Relaxed structures from a DFT study of these cases:
- W in place of one Al atom in the top plane of the Al-terminated θ-CuAl2(001) surface
- W in place of one Al atom 2.3 Å below the Al-terminated θ-CuAl2(001) surface
- W in place of one Al atom 4.7 Å below the Al-terminated θ-CuAl2(001) surface

They can include metastable forms, forms that only their symmetry keeps from distorting, and reference structures, such as a clean host or a free molecule. Many lattices were held, and may come from another functional. Learned potentials proposed many of the starting structures, and made any amorphous part.

A slab (47 Al, 20 Cu and 1 W atoms), relaxed in rev-vdW-DF2 with the first 24 atoms held:
68
Lattice="8.5418 0 0 0 8.5418 0 0 0 25.7" pbc="T T F"
Al 2.135 0.783 5.5
Al 5.054 2.135 5.5
Al 7.758 2.135 5.5
Al 2.135 3.488 5.5
Al 6.406 5.054 5.5
Al 0.783 6.406 5.5
Al 3.488 6.406 5.5
Al 6.406 7.758 5.5
Cu 0 0 6.717
Cu 4.271 0 6.717
Cu 0 4.271 6.717
Cu 4.271 4.271 6.717
Al 6.406 0.783 7.934
Al 0.783 2.135 7.934
Al 3.488 2.135 7.934
Al 6.406 3.488 7.934
Al 2.135 5.054 7.934
Al 5.054 6.406 7.934
Al 7.758 6.406 7.934
Al 2.135 7.758 7.934
Cu 0 0 9.15
Cu 4.271 0 9.15
Cu 0 4.271 9.15
Cu 4.271 4.271 9.15
Al 5.082 2.136 10.317
Al 6.423 5.044 10.349
Al 6.423 7.77 10.35
Al 2.144 0.778 10.357
Al 7.795 2.136 10.37
Al 2.143 3.494 10.358
Al 0.78 6.407 10.365
Al 3.506 6.407 10.377
Cu 4.309 0.011 11.538
Cu 4.309 4.262 11.538
Cu 0.026 4.287 11.592
Cu 0.027 8.528 11.593
Al 3.508 2.137 12.715
Al 5.091 6.407 12.738
Al 6.462 0.773 12.77
Al 0.786 2.137 12.792
Al 6.462 3.499 12.77
Al 2.19 5.077 12.76
Al 7.792 6.408 12.847
Al 2.19 7.739 12.762
Cu 4.328 0.032 13.961
Cu 4.328 4.242 13.961
Cu 0.033 4.305 14.054
Cu 0.034 8.51 14.056
Al 5.318 2.137 14.932
Al 2.24 0.782 15.021
Al 2.238 3.496 15.023
Al 3.756 6.407 15.123
Al 6.395 5.018 15.217
Al 1.038 6.407 15.186
Al 6.394 7.798 15.216
Al 8.03 2.137 15.274
Cu 0.342 0.026 16.595
Cu 4.463 0.498 16.585
Cu 4.463 3.778 16.585
Cu 0.337 4.252 16.592
W 5.304 6.41 17.257
Al 2.537 2.136 17.384
Al 2.619 5.116 17.417
Al 7.934 6.41 17.432
Al 2.622 7.698 17.416
Al 6.575 0.152 17.919
Al 6.574 4.127 17.923
Al 8.42 2.139 18.008

A slab (47 Al, 20 Cu and 1 W atoms), relaxed in rev-vdW-DF2 with the first 24 atoms held:
68
Lattice="8.5418 0 0 0 8.5418 0 0 0 25.7" pbc="T T F"
Al 2.135 0.783 5.5
Al 5.054 2.135 5.5
Al 7.758 2.135 5.5
Al 2.135 3.488 5.5
Al 6.406 5.054 5.5
Al 0.783 6.406 5.5
Al 3.488 6.406 5.5
Al 6.406 7.758 5.5
Cu 0 0 6.717
Cu 4.271 0 6.717
Cu 0 4.271 6.717
Cu 4.271 4.271 6.717
Al 6.406 0.783 7.934
Al 0.783 2.135 7.934
Al 3.488 2.135 7.934
Al 6.406 3.488 7.934
Al 2.135 5.054 7.934
Al 5.054 6.406 7.934
Al 7.758 6.406 7.934
Al 2.135 7.758 7.934
Cu 0 0 9.15
Cu 4.271 0 9.15
Cu 0 4.271 9.15
Cu 4.271 4.271 9.15
Al 7.763 2.136 10.35
Al 2.146 0.777 10.364
Al 5.039 2.137 10.356
Al 2.146 3.496 10.366
Al 6.405 5.035 10.365
Al 0.784 6.407 10.351
Al 3.505 6.407 10.387
Al 6.405 7.781 10.366
Cu 0.015 8.54 11.55
Cu 4.282 0.014 11.576
Cu 0.014 4.275 11.55
Cu 4.281 4.26 11.576
Al 0.8 2.137 12.744
Al 7.745 6.408 12.732
Al 6.424 0.794 12.771
Al 3.524 2.137 12.795
Al 6.423 3.478 12.771
Al 2.176 5.057 12.761
Al 5.028 6.408 12.795
Al 2.177 7.76 12.76
Cu 4.287 0.017 14.032
Cu 0.045 4.289 13.957
Cu 4.286 4.257 14.032
Cu 0.045 8.528 13.955
Al 2.147 0.788 15.129
Al 7.763 2.139 15.135
Al 2.144 3.489 15.134
Al 6.45 5.031 15.065
Al 0.966 6.409 15.115
Al 6.45 7.788 15.07
Al 5.073 2.137 15.27
Al 3.804 6.408 15.434
Cu 0.012 4.372 16.433
Cu 0.019 8.454 16.428
Cu 4.352 0.038 16.605
Cu 4.347 4.234 16.606
W 6.007 6.404 17.185
Al 3.126 2.136 17.403
Al 2.218 5.04 17.469
Al 2.22 7.785 17.47
Al 0.433 2.139 17.599
Al 6.534 0.599 17.693
Al 6.527 3.658 17.683
Al 8.433 6.416 17.992

A slab (47 Al, 20 Cu and 1 W atoms), relaxed in rev-vdW-DF2 with the first 24 atoms held:
68
Lattice="8.5418 0 0 0 8.5418 0 0 0 25.7" pbc="T T F"
Al 2.135 0.783 5.5
Al 5.054 2.135 5.5
Al 7.758 2.135 5.5
Al 2.135 3.488 5.5
Al 6.406 5.054 5.5
Al 0.783 6.406 5.5
Al 3.488 6.406 5.5
Al 6.406 7.758 5.5
Cu 0 0 6.717
Cu 4.271 0 6.717
Cu 0 4.271 6.717
Cu 4.271 4.271 6.717
Al 6.406 0.783 7.934
Al 0.783 2.135 7.934
Al 3.488 2.135 7.934
Al 6.406 3.488 7.934
Al 2.135 5.054 7.934
Al 5.054 6.406 7.934
Al 7.758 6.406 7.934
Al 2.135 7.758 7.934
Cu 0 0 9.15
Cu 4.271 0 9.15
Cu 0 4.271 9.15
Cu 4.271 4.271 9.15
Al 7.77 2.135 10.349
Al 2.151 0.775 10.385
Al 5.046 2.135 10.362
Al 2.151 3.498 10.387
Al 6.422 5.044 10.373
Al 0.783 6.405 10.355
Al 3.509 6.405 10.385
Al 6.422 7.766 10.37
Cu 0.031 0.005 11.547
Cu 0.03 4.263 11.549
Cu 4.288 4.285 11.569
Cu 4.287 8.526 11.566
Al 6.485 0.784 12.726
Al 0.834 2.133 12.724
Al 6.485 3.481 12.728
Al 5.203 6.405 12.742
Al 3.562 2.136 12.771
Al 2.158 5.068 12.816
Al 7.943 6.403 12.843
Al 2.157 7.737 12.812
Cu 0.091 0.085 13.973
Cu 0.089 4.176 13.978
Cu 4.423 4.27 13.965
Cu 4.419 8.541 13.96
Al 5.247 2.134 15.111
Al 6.62 5.059 15.136
W 0.98 6.399 15.122
Al 3.591 6.406 15.124
Al 6.616 7.749 15.124
Al 2.263 0.719 15.165
Al 7.933 2.13 15.242
Al 2.265 3.561 15.174
Cu 4.475 0.008 16.41
Cu 4.484 4.269 16.421
Cu 0.196 0.027 16.525
Cu 0.19 4.241 16.54
Al 7.795 6.413 17.34
Al 6.579 3.418 17.447
Al 2.348 5.122 17.439
Al 2.345 7.699 17.436
Al 6.583 0.797 17.458
Al 1.094 2.132 17.488
Al 3.742 2.14 17.457
Al 5.137 6.416 17.454

A slab (47 Al, 20 Cu and 1 W atoms), relaxed in rev-vdW-DF2 with the first 24 atoms held:
68
Lattice="8.5418 0 0 0 8.5418 0 0 0 25.7" pbc="T T F"
Al 2.135 0.783 5.5
Al 5.054 2.135 5.5
Al 7.758 2.135 5.5
Al 2.135 3.488 5.5
Al 6.406 5.054 5.5
Al 0.783 6.406 5.5
Al 3.488 6.406 5.5
Al 6.406 7.758 5.5
Cu 0 0 6.717
Cu 4.271 0 6.717
Cu 0 4.271 6.717
Cu 4.271 4.271 6.717
Al 6.406 0.783 7.934
Al 0.783 2.135 7.934
Al 3.488 2.135 7.934
Al 6.406 3.488 7.934
Al 2.135 5.054 7.934
Al 5.054 6.406 7.934
Al 7.758 6.406 7.934
Al 2.135 7.758 7.934
Cu 0 0 9.15
Cu 4.271 0 9.15
Cu 0 4.271 9.15
Cu 4.271 4.271 9.15
Al 2.084 0.783 10.348
Al 7.729 2.135 10.334
Al 2.084 3.487 10.347
Al 3.361 6.406 10.342
Al 4.995 2.135 10.377
Al 6.403 5.074 10.395
Al 6.404 7.738 10.394
Al 0.619 6.406 10.479
Cu 4.157 0.003 11.541
Cu 4.156 4.266 11.541
Cu 8.485 0.069 11.559
Cu 8.485 4.2 11.558
Al 3.412 2.133 12.725
Al 1.989 5.063 12.745
Al 4.904 6.405 12.73
W 7.474 6.406 12.719
Al 1.989 7.75 12.746
Al 6.331 0.715 12.756
Al 0.725 2.135 12.768
Al 6.33 3.553 12.755
Cu 4.148 0.006 13.954
Cu 8.464 0.049 14.006
Cu 8.463 4.22 14.004
Cu 4.147 4.262 13.953
Al 4.97 2.135 15.11
Al 6.36 5.091 15.1
Al 0.587 6.405 15.078
Al 3.318 6.404 15.097
Al 6.359 7.717 15.103
Al 2.048 0.795 15.161
Al 7.67 2.134 15.196
Al 2.047 3.471 15.159
Cu 4.184 4.303 16.396
Cu 4.185 8.505 16.398
Cu 8.442 0.034 16.514
Cu 8.444 4.232 16.512
Al 6.276 0.808 17.418
Al 0.884 2.133 17.446
Al 6.276 3.467 17.419
Al 2.036 5.103 17.397
Al 5.014 6.403 17.388
Al 2.036 7.703 17.396
Al 3.523 2.134 17.455
Al 7.636 6.402 17.459
